Relaxed structures from a DFT study of a Ga dangling bond (backed by three N) near the interface of Al2SiO5 on GaN(0001)

They can include metastable forms and reference structures, such as a clean host or a free molecule. Learned potentials proposed many of the starting structures, and made any amorphous part.

A reaction's end (Al30FGa75H4N75O76Si15, net moment 1 μB), relaxed in r2SCAN under constraints:
276
Lattice="11.4785 0 0 -0.4415 11.47 0 0.5053 -0.5656 23.5528" pbc="T T T"
N 3.588 0.923 0.017
N 0.467 1.663 0.05
N 7.241 8.604 0.045
N 0.999 10.134 0.029
N 2.694 3.964 0.072
N 8.072 5.553 0.072
N 10.283 7.844 0.05
N 9.384 10.868 0.072
Ga 8.46 0.72 0.499
Ga 5.386 1.492 0.486
Ga 7.57 3.733 0.547
Ga 3.638 7.533 0.534
Ga 10.687 3.007 0.637
Ga 4.504 4.517 0.573
Ga 1.41 5.293 0.613
Ga 9.878 6 0.597
Ga 6.696 6.825 0.625
Ga 0.586 8.329 0.644
Ga 5.852 9.834 0.561
Ga 2.819 10.556 0.586
Ga 2.244 2.192 0.679
Ga 8.942 9.079 0.722
Ga -0.329 11.378 0.711
N 8.47 0.688 2.478
N 5.395 1.447 2.466
N 7.595 3.743 2.512
N 4.507 4.501 2.543
N 3.614 7.561 2.526
N 5.847 9.882 2.526
N 2.756 10.619 2.546
N 2.29 2.194 2.603
N 10.688 2.983 2.583
N 1.423 5.296 2.567
N 9.825 6.04 2.559
N 6.72 6.812 2.581
N 0.56 8.333 2.579
N 8.947 9.1 2.638
N -0.347 11.379 2.629
Ga 6.713 0.191 3.162
Ga 3.643 0.927 3.186
Ga 0.525 1.704 3.24
Ga 8.909 2.47 3.167
Ga 5.83 3.23 3.155
Ga 2.746 4 3.184
Ga 11.14 4.769 3.208
Ga 8.046 5.527 3.176
Ga 4.943 6.289 3.167
Ga 1.88 7.061 3.224
Ga 10.274 7.815 3.227
Ga 7.155 8.595 3.204
Ga 4.077 9.341 3.169
Ga 1.003 10.115 3.228
Ga 9.35 10.899 3.223
N 6.716 0.189 5.126
N 3.628 0.935 5.148
N 8.921 2.47 5.128
N 5.83 3.234 5.118
N 2.736 3.994 5.146
N 8.046 5.53 5.141
N 4.942 6.293 5.13
N 4.067 9.353 5.136
N 0.533 1.702 5.189
N 11.139 4.765 5.158
N 1.864 7.065 5.173
N 10.265 7.832 5.18
N 7.155 8.598 5.165
N 0.985 10.122 5.179
N 9.361 10.895 5.175
Ga 11.575 -0.084 5.819
Ga 8.476 0.7 5.785
Ga 5.386 1.46 5.771
Ga 2.307 2.213 5.8
Ga 10.683 2.983 5.785
Ga 7.593 3.741 5.76
Ga 4.503 4.511 5.761
Ga 1.426 5.276 5.791
Ga 9.815 6.04 5.776
Ga 6.703 6.8 5.76
Ga 3.636 7.572 5.787
Ga 0.554 8.345 5.824
Ga 8.925 9.104 5.793
Ga 5.821 9.876 5.775
Ga 2.751 10.623 5.811
N 8.485 0.706 7.746
N 5.374 1.469 7.726
N 10.688 2.987 7.743
N 7.592 3.745 7.723
N 4.49 4.512 7.722
N 1.425 5.283 7.746
N 9.824 6.047 7.732
N 6.692 6.8 7.728
N 3.632 7.57 7.74
N 5.81 9.882 7.738
N 11.567 -0.086 7.793
N 2.297 2.208 7.775
N 0.56 8.362 7.789
N 8.927 9.105 7.774
N 2.738 10.62 7.781
Ga 6.706 0.207 8.342
Ga 8.048 5.538 8.305
Ga 7.128 8.594 8.318
Ga 3.63 0.927 8.402
Ga 0.518 1.707 8.391
Ga 8.927 2.492 8.379
Ga 5.814 3.253 8.354
Ga 2.738 4.005 8.383
Ga 11.146 4.766 8.367
Ga 4.919 6.279 8.379
Ga 1.881 7.062 8.395
Ga 10.279 7.823 8.362
Ga 4.055 9.334 8.421
Ga 9.351 10.905 8.395
Ga 0.985 10.145 8.475
N 6.703 0.231 10.276
N 5.807 3.273 10.311
N 11.151 4.773 10.328
N 8.059 5.565 10.255
N 1.885 7.061 10.336
N 7.123 8.579 10.294
N 3.629 0.917 10.379
N 0.491 1.7 10.361
N 8.935 2.519 10.355
N 2.719 4.004 10.358
N 4.907 6.251 10.365
N 10.291 7.829 10.351
N 4.061 9.298 10.38
N 9.306 10.898 10.425
N 0.975 10.177 10.504
Ga 6.669 6.774 10.78
Ga 8.9 9.072 10.757
Ga 5.387 1.474 10.926
Ga 2.277 2.203 10.885
Ga 7.579 3.81 10.865
Ga 9.817 6.041 10.9
Ga 5.817 9.902 10.898
Ga 8.416 0.748 10.975
Ga 10.698 3.014 10.991
Ga 4.468 4.488 11.032
Ga 1.423 5.306 10.967
Ga 0.591 8.338 10.974
Ga 11.5 -0.048 11.073
Ga 3.624 7.535 11.13
Ga 2.813 10.599 11.124
O 6.022 10.276 12.62
O 7.468 3.917 12.737
O 9.777 5.622 12.744
O 6.943 6.655 12.697
H 7.652 7.37 12.698
F 8.845 8.229 12.727
O 8.332 1.155 12.838
O 5.441 1.815 12.79
O 2.238 2.073 12.751
O 0.978 8.173 12.784
O 11.087 0.393 12.922
O 11.12 3.15 12.9
O 4.137 4.151 12.907
O 1.195 5.456 12.877
O 3.587 7.077 12.908
O 3.334 10.432 12.886
Al 7.069 2.291 13.413
Al 0.632 1.776 13.537
Al 11.163 4.814 13.513
Al 3.857 2.22 13.604
Al 8.231 5.342 13.63
Al 2.162 6.665 13.797
Al 9.507 0.264 13.892
O 8.177 10.181 13.988
Si 6.502 10.115 14.109
Si 0.589 8.828 14.216
Si 4.262 4.737 14.435
Si 2.906 10.788 14.385
Al 6.377 7.033 14.535
O 1.366 10.216 14.45
O 10.547 8.89 14.556
O 3.487 0.883 14.658
O 8.131 6.897 14.747
Al 8.857 8.604 14.69
O 6.063 8.675 14.699
O 5.6 5.529 14.776
O 8.864 4.351 14.916
O 6.478 -0.236 15.138
O 7.072 2.444 15.076
O 4.077 3.239 15.135
O 2.979 5.521 15.114
O 1.205 7.549 15.108
O 0.83 1.733 15.207
O 11.252 5.239 15.283
O 9.737 0.844 15.463
O 3.588 10.266 15.847
Si 9.849 4.723 16.071
O 8.577 9.176 16.302
Al 0.123 6.769 16.444
Al 5.641 -0.361 16.646
Al 1.095 0.836 16.597
Si 6.692 2.454 16.586
Al 3.655 2.404 16.768
O 5.327 1.536 16.853
O 10.176 3.372 16.94
O 0.787 10.587 16.889
Al 9.523 1.375 17.041
O 1.795 3.514 17.024
Al 2.798 5.051 16.986
O 9.744 6.101 16.957
O 6.646 3.91 17.227
O 2.722 0.982 17.317
O 1.479 6.184 17.434
O 11.178 8.158 17.413
Al 2.689 10.64 17.399
O 7.793 1.61 17.519
O 6.717 6.782 17.65
O 4.045 3.903 17.741
O 3.907 6.618 17.679
Si 8.166 9.682 17.726
O 6.557 10.147 17.707
Al 0.286 3.231 17.804
O 11.348 1.383 17.921
Si 0.415 9.429 17.982
O 9.413 -0.305 18.155
Al 8.447 6.733 18.181
O 2.052 9.063 18.197
O 4.245 10.818 18.213
Si 5.348 6.909 18.491
Al 2.431 7.334 18.452
Al 5.593 4.093 18.597
O 8.462 8.445 18.743
O 8.828 5.305 19.242
O 5.015 8.317 19.23
Al 5.49 10.069 19.196
O 11.26 10.182 19.225
Al 10.75 0.122 19.255
O 11.342 4.095 19.261
Al 7.544 1.724 19.383
O 9.171 2.535 19.426
O 5.428 5.608 19.527
O 6.2 2.808 19.626
Si 9.744 4.084 19.677
O 7.132 0.06 19.938
O 2.07 6.965 20.05
O 10.671 0.888 20.901
O 5.367 10.023 21.062
O 1.747 -0.374 21.291
O 7.66 1.962 21.33
O 1.414 2.558 21.283
O 10.07 3.811 21.308
O 2.331 4.722 21.282
O 9.388 7.303 21.279
O 6.36 7.502 21.341
O 2.94 9.051 21.348
O 8.057 9.845 21.332
O 4.607 2.608 21.401
O 0.268 6.016 21.448
O 0.242 8.64 21.443
Si 6.236 2.928 21.513
Al 0.447 4.227 21.514
O 6.695 4.471 21.482
Al 5.68 5.879 21.504
Si 2.433 6.348 21.487
O 4.064 6.681 21.48
Al 4.616 8.445 21.537
Si 6.773 10.795 21.468
Al 9.428 2.126 21.553
Al 0.829 0.985 21.75
Al 7.937 8.133 21.704
Al 3.045 3.199 21.78
Si 10.874 7.312 21.845
Si 1.526 9.589 21.807
H 4.042 0.357 22.549
H 8.539 4.996 22.605
H 9.891 10.225 22.606
N 7.184 -0.345 23.24
N 9.463 1.927 23.435
N 6.313 2.691 23.406
N 2.318 6.52 23.352
N 11.691 4.165 23.482
N 5.477 5.717 23.519
N 4.633 8.738 23.489

A reaction's end (Al30FGa75H4N75O76Si15, net moment 1 μB), relaxed in r2SCAN:
276
Lattice="11.4785 0 0 -0.4415 11.47 0 0.5053 -0.5656 23.5528" pbc="T T T"
N 3.591 0.925 0.03
N 7.242 8.609 0.045
N 0.999 10.136 0.043
N 0.472 1.667 0.065
N 2.701 3.966 0.084
N 8.078 5.556 0.078
N 10.287 7.849 0.062
N 9.386 10.874 0.077
Ga 8.462 0.727 0.498
Ga 5.388 1.497 0.495
Ga 3.641 7.537 0.534
Ga 10.691 3.009 0.647
Ga 7.574 3.737 0.55
Ga 4.511 4.519 0.582
Ga 1.421 5.298 0.626
Ga 9.881 6.006 0.608
Ga 6.699 6.829 0.624
Ga 5.851 9.835 0.561
Ga 2.824 10.555 0.59
Ga 2.249 2.195 0.688
Ga 0.59 8.331 0.656
Ga 8.942 9.083 0.723
Ga -0.325 11.381 0.719
N 8.475 0.688 2.482
N 5.401 1.446 2.478
N 7.601 3.742 2.518
N 3.621 7.562 2.534
N 5.852 9.88 2.529
N 2.298 2.193 2.613
N 10.695 2.981 2.593
N 4.514 4.5 2.554
N 1.432 5.295 2.58
N 9.831 6.039 2.569
N 6.727 6.811 2.583
N 0.567 8.332 2.59
N 8.953 9.1 2.64
N 2.763 10.617 2.555
N -0.339 11.378 2.636
Ga 6.718 0.187 3.167
Ga 3.649 0.924 3.196
Ga 0.534 1.702 3.248
Ga 8.916 2.47 3.171
Ga 5.836 3.229 3.161
Ga 2.754 3.998 3.195
Ga 11.149 4.768 3.215
Ga 8.051 5.527 3.181
Ga 4.95 6.29 3.172
Ga 1.89 7.061 3.232
Ga 10.28 7.815 3.23
Ga 7.161 8.594 3.204
Ga 4.085 9.34 3.178
Ga 1.01 10.114 3.236
Ga 9.356 10.899 3.224
N 6.723 0.181 5.132
N 8.93 2.466 5.128
N 5.837 3.228 5.122
N 8.052 5.526 5.143
N 4.953 6.291 5.136
N 4.079 9.35 5.147
N 3.634 0.929 5.156
N 0.544 1.695 5.194
N 2.747 3.988 5.155
N 11.15 4.758 5.162
N 1.874 7.061 5.179
N 10.275 7.827 5.179
N 7.165 8.594 5.16
N 0.996 10.118 5.184
N 9.371 10.892 5.172
Ga 11.584 -0.09 5.828
Ga 8.485 0.694 5.786
Ga 5.394 1.454 5.778
Ga 2.315 2.208 5.815
Ga 10.694 2.975 5.789
Ga 7.601 3.735 5.762
Ga 4.514 4.508 5.769
Ga 1.438 5.272 5.799
Ga 9.825 6.034 5.777
Ga 6.714 6.801 5.767
Ga 3.646 7.567 5.799
Ga 0.563 8.34 5.831
Ga 8.935 9.099 5.79
Ga 5.837 9.866 5.788
Ga 2.761 10.617 5.823
N 8.493 0.695 7.733
N 5.381 1.458 7.728
N 10.702 2.971 7.74
N 7.601 3.731 7.717
N 4.506 4.508 7.721
N 1.441 5.276 7.747
N 9.836 6.032 7.722
N 6.712 6.804 7.728
N 3.645 7.561 7.746
N 11.578 -0.099 7.788
N 2.306 2.2 7.786
N 0.57 8.353 7.786
N 8.944 9.095 7.751
N 5.838 9.864 7.753
N 2.753 10.609 7.788
Ga 6.718 0.198 8.346
Ga 8.056 5.527 8.303
Ga 7.177 8.585 8.349
Ga 3.639 0.918 8.416
Ga 0.524 1.687 8.412
Ga 8.94 2.477 8.373
Ga 5.822 3.245 8.36
Ga 2.755 4.002 8.395
Ga 11.161 4.752 8.362
Ga 4.944 6.277 8.394
Ga 1.89 7.058 8.411
Ga 10.282 7.814 8.362
Ga 4.075 9.323 8.429
Ga 9.356 10.887 8.401
Ga 0.994 10.131 8.486
N 8.068 5.537 10.228
N 6.704 0.226 10.27
N 8.949 2.495 10.336
N 5.811 3.26 10.308
N 11.173 4.745 10.312
N 4.94 6.25 10.347
N 1.891 7.06 10.344
N 10.302 7.788 10.31
N 7.154 8.574 10.335
N 3.634 0.907 10.391
N 0.496 1.666 10.372
N 2.741 4 10.362
N 4.086 9.291 10.38
N 9.295 10.892 10.36
N 0.989 10.156 10.487
Ga 9.825 6.014 10.844
Ga 8.434 0.724 10.949
Ga 5.396 1.466 10.936
Ga 2.274 2.198 10.889
Ga 7.593 3.785 10.85
Ga 6.712 6.756 10.877
Ga 5.839 9.898 10.918
Ga 10.708 2.993 10.991
Ga 4.496 4.5 11.048
Ga 1.438 5.298 10.973
Ga 0.565 8.333 11.017
Ga 9.012 9.072 10.966
Ga 11.476 -0.117 11.122
Ga 3.647 7.516 11.115
Ga 2.811 10.576 11.11
H 8.255 8.213 12.276
F 10.365 9.507 12.329
O 6.032 10.334 12.63
O 7.572 3.811 12.7
O 9.786 5.706 12.696
O 6.841 6.389 12.666
O 8.337 1.046 12.83
O 5.456 1.786 12.801
O 2.225 2.128 12.751
O 1.04 8.076 12.805
O 11.079 0.494 12.913
O 11.096 3.212 12.892
O 4.182 4.132 12.915
O 1.223 5.438 12.878
O 3.656 7.034 12.887
O 3.268 10.343 12.879
Al 7.112 2.236 13.407
Al 0.614 1.85 13.536
Al 11.145 4.883 13.493
Al 8.192 5.401 13.509
Al 3.859 2.211 13.596
Al 2.223 6.652 13.784
Al 9.53 0.167 13.861
O 8.231 9.981 13.939
Si 6.511 10.034 14.101
Si 0.589 8.728 14.219
Al 6.328 7.011 14.274
O 1.245 10.191 14.414
Si 2.817 10.75 14.357
Si 4.302 4.717 14.452
O 3.415 0.848 14.592
O 8.101 6.997 14.617
O 5.957 8.624 14.63
O 10.595 8.41 14.746
O 5.596 5.541 14.842
O 8.809 4.458 14.858
Al 8.876 8.546 14.907
O 7.128 2.398 15.075
O 4.1 3.203 15.132
O 2.989 5.479 15.102
O 1.376 7.571 15.136
O 6.576 -0.32 15.177
O 0.776 1.767 15.212
O 11.203 5.323 15.262
O 9.72 0.709 15.459
O 3.539 10.261 15.812
Si 9.782 4.796 16.032
Al 0.115 6.859 16.363
O 8.625 9.288 16.405
Al 5.639 -0.38 16.63
Al 1.077 0.843 16.578
Si 6.691 2.439 16.571
O 5.324 1.514 16.822
Al 3.64 2.42 16.771
O 10.134 3.41 16.858
O 9.65 6.149 16.945
O 0.765 10.59 16.877
Al 9.506 1.349 17
O 1.798 3.518 16.992
Al 2.782 5.069 16.964
O 6.63 3.893 17.215
O 2.709 0.984 17.29
O 1.443 6.191 17.398
Al 2.67 10.639 17.372
O 7.794 1.609 17.521
O 11.187 8.153 17.481
Al 0.248 3.271 17.708
O 4.036 3.911 17.737
O 3.878 6.63 17.7
O 6.697 6.79 17.738
Si 8.155 9.713 17.837
O 6.543 10.133 17.766
O 11.311 1.407 17.878
Si 0.408 9.452 18.002
O 9.378 -0.272 18.239
Al 8.424 6.731 18.229
O 2.043 9.083 18.209
O 4.227 10.806 18.185
Al 2.376 7.332 18.435
Si 5.307 6.912 18.531
Al 5.586 4.1 18.589
O 8.452 8.446 18.81
O 11.33 4.101 19.189
Al 5.445 10.074 19.215
O 11.268 10.242 19.231
Al 10.755 0.181 19.26
O 8.824 5.306 19.274
O 4.97 8.316 19.294
Al 7.549 1.73 19.381
O 9.173 2.54 19.446
O 6.209 2.823 19.631
O 5.381 5.593 19.554
Si 9.762 4.089 19.666
O 7.096 0.084 19.961
O 2.067 6.964 20.047
O 10.686 0.911 20.917
O 5.348 10.036 21.082
O 1.76 -0.365 21.314
O 7.668 1.975 21.343
O 1.424 2.566 21.305
O 10.113 3.818 21.298
O 2.332 4.727 21.303
O 9.391 7.304 21.298
O 6.36 7.496 21.347
O 8.041 9.856 21.338
O 4.615 2.611 21.41
O 2.93 9.04 21.362
Al 9.437 2.146 21.547
Si 6.245 2.935 21.511
O 6.702 4.478 21.499
Al 5.672 5.875 21.504
O 0.284 6.026 21.469
Si 2.423 6.356 21.489
O 4.055 6.681 21.501
Al 4.613 8.439 21.514
O 0.234 8.653 21.452
Si 6.757 10.807 21.476
Al 0.463 4.232 21.553
Al 7.934 8.139 21.697
Al 0.838 0.993 21.763
Al 3.055 3.206 21.789
Si 1.524 9.594 21.818
Si 10.877 7.318 21.856
H 4.045 0.359 22.562
H 8.545 5.002 22.61
H 9.897 10.231 22.611
N 7.183 -0.339 23.253
N 9.469 1.936 23.439
N 6.318 2.694 23.418
N 2.319 6.523 23.368
N 11.697 4.171 23.506
N 5.479 5.718 23.53
N 4.635 8.74 23.49

A reaction's end (Al30FGa75H4N75O76Si15, net moment 1 μB), relaxed in r2SCAN:
276
Lattice="11.4785 0 0 -0.4415 11.47 0 0.5053 -0.5656 23.5528" pbc="T T T"
N 3.581 0.93 0.018
N 7.23 8.611 0.035
N 0.988 10.138 0.034
N 0.462 1.672 0.058
N 2.689 3.97 0.071
N 8.065 5.559 0.069
N 10.273 7.853 0.05
N 9.375 10.878 0.068
Ga 8.451 0.727 0.501
Ga 5.378 1.501 0.487
Ga 3.625 7.539 0.53
Ga 10.683 3.014 0.648
Ga 7.561 3.742 0.553
Ga 4.499 4.522 0.573
Ga 1.407 5.302 0.615
Ga 9.869 6.009 0.599
Ga 6.686 6.832 0.618
Ga 0.577 8.333 0.648
Ga 5.839 9.837 0.556
Ga 2.812 10.561 0.585
Ga 2.24 2.2 0.681
Ga 8.929 9.087 0.715
Ga -0.337 11.385 0.712
N 8.465 0.694 2.477
N 5.392 1.454 2.466
N 7.59 3.748 2.514
N 4.505 4.505 2.542
N 3.61 7.567 2.523
N 5.841 9.887 2.52
N 2.753 10.625 2.546
N 2.289 2.2 2.604
N 10.685 2.988 2.589
N 1.421 5.301 2.568
N 9.82 6.045 2.559
N 6.715 6.817 2.573
N 0.556 8.338 2.581
N 8.941 9.106 2.631
N -0.351 11.385 2.629
Ga 6.708 0.194 3.162
Ga 3.641 0.933 3.186
Ga 0.525 1.709 3.241
Ga 8.905 2.475 3.168
Ga 5.825 3.235 3.158
Ga 2.745 4.005 3.187
Ga 11.139 4.775 3.207
Ga 8.039 5.533 3.174
Ga 4.94 6.294 3.165
Ga 1.879 7.066 3.223
Ga 10.268 7.821 3.223
Ga 7.149 8.6 3.196
Ga 4.075 9.345 3.168
Ga 1 10.121 3.225
Ga 9.345 10.904 3.218
N 6.717 0.19 5.127
N 3.63 0.942 5.146
N 8.921 2.472 5.127
N 5.829 3.238 5.119
N 2.74 3.998 5.148
N 8.041 5.532 5.134
N 4.943 6.297 5.127
N 4.071 9.356 5.135
N 0.537 1.706 5.188
N 11.143 4.767 5.154
N 1.867 7.069 5.172
N 10.263 7.836 5.176
N 7.152 8.6 5.152
N 0.987 10.129 5.176
N 9.36 10.899 5.166
Ga 11.571 -0.078 5.813
Ga 8.478 0.7 5.786
Ga 5.389 1.462 5.772
Ga 2.31 2.218 5.804
Ga 10.684 2.985 5.78
Ga 7.593 3.743 5.758
Ga 4.507 4.517 5.766
Ga 1.43 5.279 5.788
Ga 9.811 6.038 5.761
Ga 6.703 6.806 5.76
Ga 3.642 7.574 5.787
Ga 0.555 8.349 5.81
Ga 8.916 9.11 5.782
Ga 5.827 9.875 5.778
Ga 2.758 10.629 5.801
N 8.494 0.699 7.745
N 5.381 1.469 7.727
N 10.694 2.987 7.737
N 7.596 3.74 7.718
N 4.5 4.521 7.726
N 1.435 5.286 7.746
N 9.822 6.035 7.71
N 6.697 6.806 7.721
N 3.643 7.572 7.743
N 5.825 9.878 7.741
N 11.563 -0.079 7.785
N 2.304 2.215 7.783
N 0.564 8.367 7.778
N 8.916 9.109 7.751
N 2.753 10.628 7.77
Ga 6.715 0.204 8.342
Ga 8.041 5.538 8.301
Ga 10.259 7.822 8.306
Ga 3.639 0.933 8.404
Ga 0.522 1.711 8.391
Ga 8.934 2.486 8.37
Ga 5.818 3.256 8.355
Ga 2.753 4.014 8.393
Ga 11.152 4.766 8.35
Ga 4.94 6.286 8.401
Ga 1.89 7.066 8.374
Ga 7.138 8.585 8.352
Ga 4.071 9.34 8.412
Ga 0.995 10.165 8.432
Ga 9.352 10.889 8.405
N 8.06 5.552 10.235
N 6.715 0.229 10.274
N 8.951 2.498 10.341
N 5.81 3.272 10.311
N 11.171 4.768 10.311
N 1.886 7.078 10.344
N 10.279 7.813 10.256
N 7.137 8.567 10.33
N 3.638 0.921 10.389
N 0.502 1.702 10.366
N 2.741 4.022 10.377
N 4.93 6.267 10.374
N 4.083 9.309 10.368
N 9.319 10.868 10.432
N 0.992 10.197 10.463
Ga 7.593 3.795 10.848
Ga 9.816 6.03 10.836
Ga 0.568 8.366 10.783
Ga 8.905 9.035 10.841
Ga 5.404 1.476 10.923
Ga 2.287 2.216 10.886
Ga 6.708 6.768 10.912
Ga 5.84 9.9 10.913
Ga 8.436 0.73 10.968
Ga 10.701 3.016 10.982
Ga 1.43 5.313 10.966
Ga 11.503 -0.047 11.068
Ga 4.502 4.508 11.056
Ga 3.644 7.547 11.103
Ga 2.827 10.596 11.098
F 9.203 8.386 12.611
O 6.047 10.33 12.631
O 7.551 3.83 12.702
O 9.787 5.673 12.689
O 6.837 6.404 12.701
H 10.67 8.219 12.687
O 0.187 8.393 12.702
O 8.341 1.095 12.843
O 5.449 1.792 12.795
O 2.234 2.11 12.753
O 11.092 0.381 12.937
O 11.119 3.176 12.897
O 1.185 5.508 12.881
O 3.499 7.159 12.886
O 3.259 10.278 12.872
O 4.184 4.161 12.951
Al 7.096 2.261 13.407
Al 0.624 1.795 13.531
Al 11.131 4.851 13.495
Al 8.193 5.404 13.514
Al 3.86 2.164 13.601
Al 9.502 0.232 13.902
Al 2.324 6.447 13.891
O 8.222 10.091 14.018
Si 6.514 10.067 14.113
Al 6.372 7.009 14.322
Si 0.531 8.737 14.3
O 1.275 10.137 14.41
Si 2.853 10.699 14.36
Si 4.38 4.641 14.508
O 3.429 0.794 14.579
O 6.014 8.634 14.645
O 8.12 6.956 14.68
O 8.817 4.428 14.85
O 5.622 5.538 14.883
Al 8.839 8.556 14.859
O 1.38 7.515 14.957
O 10.604 8.385 14.984
O 7.088 2.407 15.076
O 6.513 -0.296 15.171
O 0.818 1.742 15.203
O 4.137 3.135 15.15
O 3.048 5.396 15.158
O 11.196 5.311 15.254
O 9.744 0.79 15.484
O 3.535 10.216 15.826
Si 9.782 4.778 16.026
Al 11.473 6.872 16.378
O 8.583 9.259 16.393
Al 1.06 0.834 16.591
Si 6.676 2.433 16.579
Al 5.645 -0.383 16.659
Al 3.647 2.399 16.809
O 5.316 1.505 16.856
O 10.135 3.407 16.87
O 9.671 6.143 16.942
O 0.739 10.573 16.867
Al 9.503 1.401 17.034
O 1.789 3.519 17.024
Al 2.773 5.061 17.019
O 6.617 3.892 17.212
O 2.698 0.968 17.293
O 1.428 6.23 17.323
Al 2.668 10.632 17.377
O 7.777 1.601 17.518
O 11.196 8.138 17.571
Al 0.244 3.269 17.74
O 3.852 6.613 17.706
O 6.679 6.785 17.721
O 4.033 3.899 17.754
Si 8.144 9.713 17.824
O 6.532 10.147 17.764
O 11.315 1.415 17.895
Si 0.401 9.466 18.034
O 9.376 -0.275 18.232
Al 8.405 6.737 18.222
O 2.04 9.1 18.219
O 4.217 10.809 18.197
Al 2.342 7.341 18.417
Si 5.293 6.908 18.525
Al 5.589 4.1 18.598
O 8.433 8.448 18.803
O 11.319 4.121 19.201
Al 5.437 10.071 19.22
O 11.275 10.276 19.25
Al 10.732 0.192 19.272
O 8.805 5.301 19.25
O 4.96 8.319 19.266
Al 7.547 1.73 19.387
O 9.178 2.537 19.389
O 5.374 5.595 19.548
O 6.207 2.821 19.627
Si 9.742 4.086 19.658
O 7.085 0.087 19.964
O 2.046 6.948 20.022
O 10.67 0.919 20.925
O 5.337 10.03 21.077
O 1.757 -0.361 21.311
O 7.677 1.996 21.325
O 1.413 2.567 21.287
O 10.086 3.812 21.287
O 2.316 4.729 21.288
O 9.377 7.304 21.282
O 6.343 7.5 21.336
O 2.912 9.031 21.347
O 8.03 9.852 21.326
O 4.608 2.63 21.395
O 0.221 8.656 21.438
Si 6.24 2.945 21.509
Al 0.448 4.235 21.539
O 6.696 4.488 21.485
Al 5.658 5.879 21.506
O 0.266 6.028 21.456
Si 2.407 6.359 21.475
O 4.04 6.683 21.482
Al 4.596 8.44 21.523
Si 6.748 10.801 21.475
Al 9.433 2.144 21.579
Al 7.921 8.137 21.692
Al 0.833 0.996 21.761
Al 3.044 3.212 21.779
Si 10.862 7.321 21.846
Si 1.512 9.595 21.813
H 4.034 0.363 22.55
H 8.529 5.002 22.602
H 9.885 10.236 22.602
N 7.174 -0.335 23.242
N 6.309 2.698 23.403
N 2.304 6.527 23.352
N 9.458 1.938 23.451
N 11.683 4.172 23.491
N 5.465 5.722 23.517
N 4.621 8.742 23.483
